Relaxed crystal structures

SrCu (P63/mmc), relaxed in vdW-DF-cx:
{"group": "P6_3/mmc", "cell": {"a": 4.272, "c": 15.211}, "sites": [["Sr", "4f", "1/3", "2/3", 0.6203], ["Cu", "2b", 0, 0, 0.25], ["Cu", "2c", "1/3", "2/3", 0.25]]}
